Relaxed structures from a DFT study of the asymmetric 48.9° grain boundary (1 -4 0)/(-10 -2 7) (Σ51) in fluorite CoSi2

They can include metastable forms and reference structures, such as a clean host or a free molecule. Learned potentials proposed many of the starting structures, and made any amorphous part.

A form of the boundary (141 Co and 282 Si atoms), relaxed in r2SCAN:
423
Lattice="13.552 0 -0.0096 4.1699 12.8946 0.0063 3.383 0.4166 30.8133" pbc="T T T"
Co 6.776 0 0
Co 3.646 4.33 0.037
Si 1.05 0.772 0.34
Si 13.005 2.935 0.347
Si 11.448 5.059 0.322
Si 9.91 7.2 0.312
Si 8.359 9.331 0.289
Si 6.779 11.495 0.287
Co 14.6 12.248 0.628
Co 7.284 3.686 0.682
Co 4.181 7.944 0.655
Si 11.993 8.682 0.923
Si 10.427 10.86 0.927
Si 4.693 0.143 0.969
Si 3.116 2.298 0.984
Si 1.548 4.438 0.98
Si 13.548 6.566 0.975
Co 4.683 11.623 1.245
Co 10.909 3.058 1.328
Co 7.839 7.309 1.314
Si 6.742 1.656 1.609
Si 15.639 8.074 1.593
Si 14.094 10.213 1.578
Si 12.512 12.37 1.589
Si 5.202 3.828 1.683
Si 3.674 5.939 1.676
Co 11.453 6.679 1.945
Co 8.35 10.996 1.898
Co 1.028 2.426 1.952
Si 10.393 1.008 2.233
Si 5.742 7.425 2.243
Si 4.181 9.61 2.232
Si 8.831 3.194 2.328
Si 7.296 5.302 2.31
Si 16.154 11.747 2.257
Co 11.994 10.323 2.516
Co 4.671 1.789 2.603
Co 15.109 6.068 2.608
Si 7.886 8.984 2.832
Si 6.252 11.152 2.817
Si 0.488 0.385 2.853
Si 12.487 2.538 2.915
Si 9.389 6.807 2.934
Si 10.879 4.677 2.969
Co 8.291 1.13 3.2
Co 15.661 9.706 3.225
Co 5.251 5.447 3.378
Si 13.021 6.202 3.54
Si 11.51 8.321 3.523
Si 9.917 10.475 3.481
Si 8.343 12.641 3.489
Si 2.585 1.944 3.573
Si 14.578 4.038 3.582
Co 5.783 9.113 3.81
Co 11.955 0.509 3.852
Co 8.782 4.826 4.032
Si 13.562 9.787 4.092
Si 11.919 11.998 4.084
Si 6.214 1.228 4.214
Si 3.115 5.557 4.19
Si 15.128 7.709 4.192
Si 4.68 3.376 4.27
Co 12.477 4.173 4.535
Co 6.242 12.798 4.472
Co 9.467 8.479 4.565
Si 9.875 0.631 4.755
Si 8.271 2.723 4.841
Si 3.676 9.203 4.803
Si 5.235 7.15 4.883
Si 15.635 11.339 4.865
Si 6.701 4.838 5.082
Co 13.049 7.837 5.226
Si 7.357 8.57 5.245
Co 9.84 12.047 5.178
Co 2.583 3.56 5.271
Si 5.751 10.783 5.307
Si 13.541 0.097 5.401
Si 11.877 2.141 5.52
Si 8.88 6.482 5.566
Co 13.443 11.434 5.63
Si 10.381 4.246 5.672
Co 6.202 2.729 5.933
Co 3.079 7.169 5.886
Si 12.407 5.79 6.031
Si 7.77 12.31 6.001
Si 1.989 1.52 6.17
Si 13.942 3.646 6.206
Si 10.91 7.872 6.154
Si 9.441 10.058 6.22
Co 17.392 10.894 6.385
Co 9.745 2.185 6.485
Si 11.489 11.639 6.639
Si 2.408 5.207 6.699
Si 5.59 0.803 6.755
Si 14.673 7.486 6.884
Si 13.222 9.561 6.885
Si 4.124 2.999 6.991
Co 6.773 7.247 6.958
Si 4.827 6.229 7.134
Co 13.435 1.649 7.153
Si 13.903 12.879 7.164
Co 10.483 5.905 7.302
Si 7.291 9.501 7.343
Si 16.558 9.041 7.4
Co 6.309 4.61 7.494
Co 15.075 10.787 7.544
Si 16.644 12.529 7.626
Si 7.601 2.616 7.734
Si 8.223 5.718 7.746
Co 12.562 7.479 7.658
Co 3.515 0.838 7.797
Si 5.397 10.811 7.957
Co 11.32 3.438 8.357
Si 12.821 5.142 8.374
Si 8.123 11.68 8.447
Co 3.223 6.991 8.492
Si 5.242 8.242 8.568
Co 9.155 9.78 8.648
Si 9.803 1.823 8.704
Si 10.77 11.401 8.817
Si 10.502 7.806 8.933
Si 14.924 1.382 9.031
Si 15.586 4.888 8.957
Si 12.292 1.552 9.099
Si 4.687 4.635 9.142
Si 7.832 7.858 9.072
Co 3.153 2.962 9.205
Co 14.55 8.806 9.185
Si 13.467 10.883 9.246
Co 14.941 12.654 9.179
Si 7.271 4.382 9.635
Co 9.131 6.106 9.688
Si 15.931 10.632 9.686
Si 12.936 7.275 9.843
Co 6.456 12.198 9.766
Si 3.948 0.971 9.975
Co 8.113 2.303 10.048
Si 9.84 3.967 10.055
Si 5.143 10.355 10.239
Si 6.67 0.566 10.255
Si 15.449 7.009 10.318
Co 13.92 5.284 10.357
Si 12.359 3.635 10.48
Si 7.677 10.136 10.473
Si 4.5 6.782 10.62
Co 6.173 8.382 10.606
Si 9.204 0.316 10.74
Co 11.895 11.41 10.725
Si 10.245 9.766 10.786
Si 15.052 3.295 10.865
Co 13.472 1.65 10.982
Co 5.639 4.839 11.172
Si 7.297 6.444 11.17
Co 11.231 7.737 11.24
Si 16.035 12.879 11.173
Si 4.088 3.108 11.322
Si 12.859 9.412 11.268
Co 17.027 10.817 11.597
Si 18.592 12.566 11.579
Si 15.468 9.149 11.715
Co 5.103 1.052 11.827
Si 6.626 2.808 11.761
Si 9.808 6.055 11.788
Si 7.63 12.293 11.925
Si 12.366 5.783 11.972
Co 10.824 4.071 12.121
Si 9.202 2.461 12.166
Si 4.565 8.846 12.241
Co 16.515 7.207 12.273
Si 14.975 5.491 12.417
Co 8.717 10.321 12.443
Si 10.319 11.967 12.387
Si 11.889 2.124 12.632
Co 10.28 0.486 12.736
Si 7.186 8.594 12.672
Si 4.052 5.252 12.824
Si 12.888 11.678 12.82
Co 2.515 3.544 12.915
Si 9.758 8.331 13.001
Si 14.488 1.864 13.05
Co 8.222 6.619 13.245
Si 6.645 4.952 13.277
Co 13.901 9.646 13.263
Si 15.473 11.366 13.262
Si 12.312 7.983 13.401
Si 3.532 1.549 13.478
Co 6.114 12.751 13.57
Si 18.088 11.071 13.69
Co 7.657 2.954 13.809
Si 9.247 4.597 13.758
Si 6.113 1.257 13.905
Si 14.967 7.696 13.909
Co 13.395 6.034 13.977
Si 7.155 10.783 14.113
Si 11.856 4.32 14.159
Co 5.596 9.102 14.244
Si 4.024 7.409 14.331
Si 8.708 0.973 14.35
Co 11.336 12.166 14.423
Si 14.459 4.037 14.522
Si 9.749 10.503 14.519
Co 12.905 2.342 14.665
Si 11.324 0.674 14.788
Si 6.621 7.12 14.799
Co 5.068 5.427 14.876
Si 12.38 10.184 14.938
Si 3.519 3.739 14.978
Co 10.793 8.518 15.03
Si 13.933 0.355 15.197
Si 9.268 6.81 15.249
Co 16.522 11.571 15.287
Si 14.957 9.878 15.357
Co 4.561 1.763 15.529
Si 6.126 3.456 15.459
Si 11.815 6.523 15.567
Si 7.15 12.978 15.619
Co 10.29 4.815 15.785
Si 17.564 9.594 15.837
Si 8.703 3.149 15.877
Co 16.015 7.907 15.939
Si 14.462 6.213 16.016
Si 9.759 12.659 16.028
Co 8.178 10.991 16.15
Si 11.334 2.83 16.296
Si 6.624 9.296 16.293
Co 9.747 1.167 16.392
Si 17.059 5.924 16.484
Si 12.375 12.36 16.465
Co 15.487 4.231 16.571
Si 13.928 2.55 16.702
Si 9.227 9.013 16.657
Co 7.688 7.3 16.838
Si 6.116 5.637 16.906
Si 14.97 12.076 16.911
Co 13.426 10.379 17.006
Si 2.995 2.263 17.126
Si 11.836 8.736 17.057
Co 14.969 0.582 17.245
Si 17.551 11.785 17.337
Si 8.771 5.35 17.414
Si 14.438 8.382 17.538
Si 5.61 1.968 17.553
Co 7.182 3.687 17.553
Co 12.861 6.714 17.57
Si 11.325 5.002 17.814
Si 6.595 11.469 17.765
Co 18.568 9.789 17.9
Si 8.195 1.655 17.996
Si 17.031 8.081 17.992
Si 13.897 4.739 18.144
Co 10.803 12.847 18.079
Si 9.194 11.209 18.183
Si 10.764 1.366 18.429
Co 12.366 3.012 18.373
Si 6.108 7.842 18.399
Co 4.568 6.126 18.543
Si 16.518 4.487 18.574
Si 11.881 10.872 18.649
Co 10.259 9.262 18.694
Si 8.717 7.551 18.843
Si 13.453 1.04 18.89
Si 11.275 7.278 19.028
Co 15.98 12.281 18.988
Si 5.615 4.184 19.1
Si 14.457 10.525 19.055
Si 2.491 0.767 19.237
Co 4.056 2.517 19.218
Si 8.224 3.921 19.547
Si 16.995 10.225 19.494
Si 5.048 0.454 19.643
Co 9.852 5.596 19.575
Si 13.786 6.889 19.646
Co 15.444 8.494 19.644
Co 7.611 11.683 19.833
Si 10.838 3.567 20.029
Si 6.031 10.038 19.95
Co 9.188 1.923 20.091
Si 11.879 13.017 20.076
Co 14.91 4.951 20.209
Si 16.582 6.551 20.196
Si 13.406 3.197 20.343
Si 8.724 9.698 20.336
Si 5.634 6.325 20.498
Co 7.163 8.05 20.458
Si 15.94 2.978 20.576
Si 14.412 12.767 20.56
Si 11.243 9.366 20.76
Co 12.97 11.031 20.768
Si 17.135 12.363 20.84
Co 14.627 1.135 21.049
Si 8.147 6.058 20.972
Si 5.152 2.701 21.13
Co 11.952 7.228 21.127
Si 13.812 8.951 21.18
Co 6.142 0.68 21.636
Si 7.616 2.45 21.569
Co 6.533 4.527 21.63
Co 17.93 10.371 21.611
Si 13.251 5.475 21.743
Si 16.396 8.699 21.674
Si 8.791 11.781 21.717
Si 19.71 11.951 21.774
Si 10.581 5.527 21.882
Si 5.496 8.445 21.858
Si 10.313 1.933 21.999
Si 11.28 11.511 22.112
Co 11.928 3.554 22.167
Si 15.841 5.091 22.247
Co 17.86 6.343 22.324
Si 12.96 1.653 22.368
Si 8.262 8.191 22.442
Co 9.763 9.895 22.458
Si 15.686 2.523 22.859
Co 17.568 12.496 23.018
Si 12.86 7.615 23.069
Si 13.482 10.717 23.081
Si 4.439 0.805 23.19
Co 8.521 5.854 23.158
Co 6.008 2.547 23.271
Co 14.774 8.723 23.321
Si 4.525 4.293 23.415
Si 13.792 3.833 23.472
Co 10.6 7.428 23.513
Si 7.179 0.454 23.652
Si 16.256 7.104 23.681
Co 7.648 11.684 23.662
Si 16.959 10.334 23.825
Si 7.861 3.772 23.93
Si 6.41 5.847 23.932
Co 14.31 6.086 23.857
Si 18.675 8.126 24.116
Si 15.493 12.53 24.06
Si 9.593 1.694 24.176
Co 11.338 11.148 24.331
Co 3.691 2.439 24.43
Si 11.642 3.275 24.595
Si 7.141 9.687 24.61
Si 19.094 11.814 24.646
Si 10.173 5.461 24.661
Si 13.313 1.023 24.814
Si 8.676 7.543 24.784
Co 18.004 6.164 24.929
Co 14.881 10.605 24.882
Si 10.702 9.087 25.143
Co 7.64 1.899 25.185
Si 12.203 6.852 25.25
Si 9.206 11.193 25.295
Si 7.542 13.237 25.414
Si 15.332 2.551 25.508
Co 18.5 9.773 25.545
Co 11.243 1.286 25.637
Si 13.726 4.763 25.57
Co 8.034 5.496 25.59
Si 14.382 8.495 25.734
Si 15.848 6.183 25.933
Si 5.448 1.994 25.95
Si 17.406 4.13 26.012
Si 12.812 10.61 25.974
Si 11.208 12.702 26.061
Co 14.841 0.535 26.343
Co 11.616 4.854 26.251
Co 8.606 9.16 26.281
Si 16.403 9.957 26.545
Si 5.955 5.624 26.624
Si 17.968 7.776 26.626
Si 14.869 12.105 26.601
Si 9.164 1.335 26.732
Si 7.521 3.547 26.723
Co 12.301 8.507 26.784
Co 15.3 4.221 27.005
Co 9.128 12.824 26.964
Si 6.505 9.296 27.234
Si 18.498 11.389 27.243
Si 12.74 0.693 27.327
Si 11.166 2.859 27.334
Si 9.573 5.012 27.292
Si 8.062 7.131 27.276
Co 15.832 7.886 27.437
Co 5.422 3.627 27.591
Co 12.792 12.204 27.616
Si 10.204 8.656 27.846
Si 11.694 6.526 27.882
Si 8.596 10.795 27.9
Si 14.831 2.181 27.998
Si 13.197 4.35 27.983
Si 20.595 12.948 27.962
Co 5.974 7.266 28.208
Co 16.412 11.544 28.213
Co 9.089 3.01 28.299
Si 13.787 8.032 28.506
Si 12.252 10.14 28.488
Si 4.929 1.587 28.558
Si 16.902 3.723 28.584
Si 15.341 5.908 28.572
Si 10.69 12.325 28.582
Co 12.733 2.338 28.917
Co 9.629 6.654 28.87
Co 20.055 10.907 28.864
Si 17.409 7.395 29.14
Si 15.881 9.506 29.133
Si 8.571 0.963 29.227
Si 6.989 3.12 29.237
Si 5.444 5.26 29.223
Si 14.341 11.677 29.207
Co 13.244 6.024 29.502
Co 10.174 10.275 29.487
Co 16.4 1.71 29.571
Si 7.535 6.767 29.84
Si 19.535 8.896 29.835
Si 17.967 11.036 29.831
Si 16.39 13.19 29.846
Si 10.656 2.473 29.889
Si 9.09 4.652 29.893
Co 13.799 9.647 30.133
Co 6.483 1.086 30.188
Co 16.902 5.389 30.161
Si 14.304 1.839 30.529
Si 12.724 4.002 30.527
Si 11.173 6.133 30.503
Si 9.635 8.274 30.493
Si 8.078 10.398 30.469
Si 20.033 12.561 30.476
Co 17.437 9.003 30.779

A form of the boundary (141 Co and 282 Si atoms), relaxed in r2SCAN:
423
Lattice="13.552 0 -0.0025 4.1699 12.8946 0.0071 3.8485 0.2839 30.7198" pbc="T T T"
Co 6.776 0 0
Co 3.662 4.311 0.037
Si 1.048 0.771 0.341
Si 13.012 2.934 0.338
Si 11.437 5.075 0.296
Si 9.896 7.187 0.292
Si 8.356 9.331 0.324
Si 6.789 11.492 0.319
Co 14.582 12.252 0.62
Co 7.29 3.675 0.665
Co 4.196 7.948 0.66
Si 11.981 8.71 0.941
Si 10.436 10.861 0.95
Si 4.694 0.117 0.978
Si 3.114 2.289 0.997
Si 15.103 4.435 0.976
Si 13.538 6.57 0.955
Co 10.916 3.072 1.286
Co 4.701 11.625 1.258
Co 7.838 7.332 1.361
Si 15.636 8.034 1.544
Si 14.053 10.229 1.549
Si 6.745 1.656 1.613
Si 12.508 12.374 1.591
Si 5.209 3.807 1.676
Si 3.669 5.936 1.659
Co 11.442 6.697 1.932
Co 8.346 10.977 1.932
Co 1.024 2.419 1.956
Si 10.401 1.033 2.195
Si 4.226 9.602 2.236
Si 16.168 11.748 2.192
Si 8.848 3.221 2.309
Si 7.292 5.294 2.295
Si 5.742 7.468 2.293
Co 4.664 1.761 2.599
Co 15.1 6.064 2.602
Co 11.967 10.324 2.614
Si 0.532 0.376 2.876
Si 12.484 2.583 2.902
Si 10.9 4.684 2.912
Si 6.254 11.133 2.867
Si 9.396 6.857 2.963
Si 7.864 8.971 2.95
Co 15.662 9.666 3.112
Co 8.335 1.168 3.188
Co 5.239 5.442 3.329
Si 13.028 6.227 3.511
Si 11.472 8.276 3.534
Si 9.87 10.482 3.49
Si 8.358 12.631 3.521
Si 2.578 1.901 3.582
Si 14.585 4.031 3.57
Co 11.977 0.549 3.788
Co 5.768 9.152 3.936
Co 8.826 4.86 3.994
Si 13.641 9.774 4.04
Si 11.991 12.086 4.071
Si 6.238 1.235 4.19
Si 4.677 3.378 4.229
Si 3.116 5.529 4.169
Si 15.11 7.688 4.199
Co 6.256 12.73 4.523
Co 12.471 4.209 4.55
Si 15.629 11.387 4.623
Si 9.923 0.661 4.747
Co 9.513 8.529 4.736
Si 3.613 9.082 4.708
Si 8.291 2.754 4.842
Si 5.27 7.12 4.862
Si 6.72 4.907 5.026
Co 11.522 10.012 5.225
Co 9.954 12.041 5.195
Co 2.582 3.535 5.264
Co 13.034 7.923 5.255
Si 13.524 0.078 5.392
Si 11.946 2.131 5.527
Si 8.817 6.533 5.473
Si 7.34 8.708 5.458
Si 10.376 4.259 5.594
Co 13.549 11.389 5.62
Co 6.192 2.757 5.829
Si 5.878 10.746 5.757
Si 12.466 5.858 5.918
Co 3.112 7.117 5.874
Si 7.857 12.335 5.999
Co 17.178 10.818 6.095
Si 2.077 1.476 6.184
Si 13.967 3.624 6.186
Si 9.197 10.209 6.343
Co 9.817 2.239 6.475
Si 15.955 5.187 6.704
Co 6.855 6.993 6.745
Si 11.587 11.839 6.75
Si 5.682 0.841 6.785
Si 14.657 7.485 6.83
Si 10.72 8.408 6.772
Si 4.144 2.928 6.954
Si 13.086 9.5 6.985
Si 9.582 0.068 7.112
Co 13.578 1.62 7.138
Si 4.882 6.155 7.098
Si 15.185 10.89 7.133
Co 6.289 4.469 7.443
Si 16.883 8.994 7.451
Si 7.72 2.52 7.621
Si 8.199 5.528 7.61
Co 12.425 7.177 7.675
Co 3.609 0.738 7.805
Si 17.268 12.304 7.756
Si 10.736 5.351 7.886
Si 7.398 10.974 7.981
Co 5.063 10.469 8.063
Co 11.649 3.3 8.348
Si 13.249 4.98 8.295
Co 3.316 6.877 8.429
Si 5.526 8.211 8.391
Co 9.346 9.582 8.574
Si 10.07 1.735 8.667
Si 7.956 7.77 8.811
Co 14.849 8.812 8.752
Si 10.921 11.208 8.853
Co 15.136 12.379 8.911
Si 1.577 1.291 8.974
Si 15.819 4.811 8.983
Si 12.488 1.344 9.069
Si 4.822 4.572 9.13
Co 3.338 2.866 9.194
Si 10.601 7.63 9.247
Si 13.584 10.74 9.248
Co 9.172 5.849 9.485
Si 16.465 10.537 9.537
Si 7.397 4.219 9.564
Si 13.167 7.227 9.813
Co 6.725 12.116 9.767
Si 4.266 0.816 9.887
Co 8.343 2.176 9.979
Si 10.058 3.843 10.019
Si 6.873 0.455 10.2
Si 5.412 10.284 10.201
Si 15.619 7.03 10.262
Si 12.625 3.537 10.445
Co 14.157 5.225 10.358
Si 7.93 10.024 10.388
Si 4.676 6.739 10.507
Co 6.392 8.26 10.515
Si 9.45 0.179 10.629
Si 10.44 9.683 10.783
Co 12.083 11.344 10.762
Co 13.707 1.5 10.913
Si 15.256 3.198 10.852
Si 7.508 6.342 11.046
Co 5.809 4.763 11.123
Si 16.238 12.721 11.064
Si 4.288 2.996 11.286
Co 11.596 7.775 11.332
Si 13.113 9.415 11.338
Si 10.076 6.05 11.558
Co 17.277 10.74 11.624
Si 18.842 12.449 11.55
Si 6.853 2.732 11.684
Co 5.334 0.985 11.798
Si 15.747 9.129 11.773
Si 12.586 5.734 11.95
Si 7.875 12.204 11.86
Co 11.058 4.007 12.037
Si 9.437 2.37 12.094
Co 16.725 7.156 12.214
Si 4.822 8.766 12.169
Si 15.209 5.422 12.397
Co 8.942 10.234 12.411
Si 10.529 11.904 12.386
Co 10.519 0.399 12.627
Si 12.121 2.045 12.559
Si 7.421 8.511 12.568
Si 4.247 5.187 12.77
Si 13.114 11.613 12.816
Co 2.726 3.46 12.889
Si 14.713 1.769 12.996
Si 10.011 8.252 12.978
Co 8.48 6.538 13.108
Si 6.879 4.883 13.191
Si 15.729 11.316 13.245
Co 14.171 9.612 13.292
Si 3.756 1.469 13.424
Si 12.59 7.931 13.445
Co 6.363 12.67 13.533
Si 9.494 4.543 13.646
Co 7.899 2.889 13.725
Si 18.34 10.992 13.668
Si 6.358 1.187 13.855
Si 15.207 7.631 13.9
Co 13.639 5.962 13.97
Si 12.095 4.251 14.081
Si 7.399 10.704 14.073
Co 5.849 9.012 14.178
Si 8.95 0.901 14.268
Si 4.257 7.34 14.276
Co 11.568 12.103 14.421
Si 14.689 3.968 14.492
Si 9.988 10.426 14.487
Co 13.138 2.273 14.6
Si 11.564 0.597 14.702
Si 6.886 7.033 14.702
Co 5.3 5.362 14.802
Si 3.746 3.676 14.937
Si 12.614 10.117 14.944
Co 11.034 8.446 15.031
Si 14.171 0.294 15.144
Si 9.499 6.743 15.149
Co 16.772 11.511 15.264
Si 6.35 3.383 15.357
Si 15.215 9.814 15.363
Co 4.793 1.686 15.456
Si 12.065 6.455 15.571
Si 7.394 12.903 15.576
Co 10.531 4.752 15.689
Si 8.951 3.081 15.776
Si 17.819 9.521 15.783
Co 16.265 7.835 15.918
Si 14.679 6.164 16.019
Si 10.001 12.6 16.018
Co 8.427 10.924 16.12
Si 11.576 2.772 16.234
Si 6.876 9.23 16.228
Co 9.996 1.095 16.299
Si 17.308 5.858 16.445
Co 15.716 4.185 16.542
Si 12.614 12.296 16.452
Si 14.166 2.493 16.648
Si 9.47 8.946 16.64
Si 6.358 5.566 16.821
Co 7.926 7.236 16.751
Si 15.207 12.01 16.865
Co 13.666 10.308 16.995
Si 3.225 2.205 17.052
Si 12.071 8.655 17.074
Co 15.202 0.528 17.187
Si 8.975 5.266 17.275
Si 17.809 11.728 17.296
Co 7.393 3.585 17.428
Si 5.836 1.881 17.475
Si 14.686 8.314 17.53
Co 13.085 6.659 17.612
Si 11.554 4.945 17.742
Si 6.851 11.429 17.724
Co 18.839 9.737 17.832
Si 8.45 1.584 17.905
Si 17.318 8.01 17.951
Co 11.046 12.798 18.093
Si 14.143 4.686 18.152
Si 9.443 11.152 18.162
Si 11.035 1.293 18.334
Co 12.623 2.963 18.31
Si 6.355 7.775 18.323
Co 4.84 6.042 18.507
Si 16.743 4.431 18.551
Si 12.127 10.827 18.626
Co 10.506 9.19 18.683
Si 8.978 7.463 18.771
Si 13.69 0.994 18.86
Si 5.818 4.068 18.947
Co 16.231 12.212 18.922
Si 14.712 10.465 19.036
Co 4.287 2.457 19.097
Si 2.722 0.749 19.17
Si 11.489 7.147 19.162
Si 8.451 3.783 19.383
Co 9.969 5.422 19.388
Si 17.276 10.201 19.434
Co 15.755 8.434 19.597
Si 5.327 0.476 19.656
Si 14.056 6.855 19.674
Co 7.858 11.697 19.808
Si 11.124 3.514 19.937
Si 6.308 9.999 19.869
Co 9.482 1.853 19.958
Si 12.115 13.018 20.092
Co 15.172 4.937 20.206
Si 16.889 6.459 20.214
Si 13.634 3.173 20.332
Si 8.94 9.661 20.275
Co 7.407 7.972 20.363
Si 16.153 2.913 20.519
Si 5.946 6.167 20.458
Si 14.691 12.743 20.52
Si 11.507 9.354 20.701
Co 13.222 11.022 20.742
Si 17.298 12.381 20.834
Si 8.398 5.97 20.907
Co 14.839 1.081 20.953
Si 5.099 2.66 21.184
Co 12.393 7.348 21.235
Si 14.168 8.978 21.156
Si 7.981 2.457 21.473
Si 10.964 5.567 21.473
Co 18.227 10.331 21.526
Si 16.743 8.626 21.59
Si 5.746 8.386 21.737
Si 9.077 11.853 21.652
Si 19.988 11.906 21.746
Co 6.428 0.819 21.809
Si 10.644 1.99 21.867
Si 13.608 5.428 21.909
Co 6.715 4.385 21.968
Co 12.219 3.616 22.146
Si 11.494 11.462 22.054
Si 16.039 4.986 22.33
Co 18.249 6.32 22.291
Si 8.316 8.217 22.425
Co 9.915 9.898 22.372
Si 14.166 2.223 22.739
Co 16.502 2.728 22.657
Si 10.828 7.847 22.835
Co 17.956 12.459 22.916
Si 4.297 0.893 22.964
Co 9.14 6.02 23.045
Si 13.366 7.669 23.11
Si 13.845 10.677 23.099
Si 4.681 4.203 23.269
Co 15.276 8.729 23.277
Si 7.812 0.235 23.602
Si 6.379 2.307 23.588
Si 16.683 7.043 23.622
Co 7.987 11.577 23.582
Si 8.478 3.697 23.735
Si 17.42 10.269 23.767
Si 10.845 4.789 23.949
Si 6.907 5.712 23.89
Si 15.883 12.356 23.936
Si 9.978 1.358 23.971
Co 14.71 6.204 23.975
Si 5.61 8.01 24.017
Co 11.747 10.958 24.245
Si 12.368 2.988 24.377
Si 7.597 9.574 24.534
Si 19.487 11.722 24.536
Co 4.386 2.379 24.625
Si 13.708 0.862 24.722
Co 18.453 6.08 24.846
Si 9.099 7.339 24.802
Co 15.373 10.44 24.891
Si 15.686 2.452 24.963
Co 8.015 1.808 25.1
Si 11.188 8.938 25.126
Si 12.748 6.664 25.248
Si 9.618 11.066 25.194
Si 14.225 4.489 25.262
Si 8.04 13.12 25.329
Co 11.61 1.156 25.525
Co 10.043 3.185 25.495
Co 8.531 5.274 25.466
Co 18.982 9.662 25.457
Si 14.844 8.29 25.694
Si 16.294 6.077 25.858
Si 13.274 10.443 25.878
Si 17.951 4.115 26.013
Co 12.052 4.669 25.984
Si 11.642 12.536 25.973
Si 5.936 1.811 26.098
Co 15.309 0.467 26.197
Co 9.094 8.988 26.17
Si 6.454 5.509 26.522
Si 16.888 9.819 26.491
Si 15.327 11.962 26.53
Si 9.574 1.112 26.649
Si 18.449 7.668 26.551
Si 7.923 3.424 26.68
Co 12.739 8.337 26.726
Co 15.796 4.045 26.785
Co 9.588 12.648 26.933
Si 18.987 11.297 27.139
Si 13.207 0.566 27.199
Si 11.694 2.715 27.23
Si 10.093 4.921 27.187
Si 8.537 6.971 27.209
Si 6.98 9.166 27.151
Co 16.326 7.755 27.391
Co 13.23 12.03 27.533
Co 5.903 3.532 27.608
Si 13.701 4.226 27.77
Si 12.168 6.341 27.757
Si 10.664 8.513 27.808
Si 9.081 10.614 27.818
Si 21.033 12.821 27.845
Si 15.311 2.064 27.854
Co 9.597 2.873 28.106
Co 6.465 7.134 28.119
Co 16.901 11.436 28.122
Si 15.822 5.73 28.427
Si 14.272 7.903 28.425
Si 12.716 9.977 28.411
Si 5.396 1.449 28.529
Si 17.338 3.595 28.484
Si 11.163 12.165 28.526
Co 13.219 2.22 28.789
Co 10.123 6.5 28.788
Co 20.541 10.779 28.764
Si 16.355 9.39 29.044
Si 9.057 0.823 29.129
Si 17.896 7.261 29.062
Si 14.819 11.541 29.107
Si 7.512 2.969 29.171
Si 5.929 5.163 29.176
Co 13.727 5.865 29.359
Co 10.649 10.125 29.434
Co 16.864 1.572 29.462
Si 20.014 8.763 29.742
Si 18.45 10.908 29.723
Si 16.87 13.08 29.742
Si 11.129 2.336 29.77
Si 9.584 4.487 29.78
Si 8.027 6.627 29.766
Co 6.982 0.945 30.1
Co 17.369 5.249 30.06
Co 14.275 9.523 30.055
Si 14.775 1.705 30.401
Si 13.208 3.866 30.397
Si 11.669 6.01 30.429
Si 10.127 8.122 30.424
Si 8.553 10.263 30.383
Si 20.516 12.427 30.379
Co 17.903 8.886 30.683
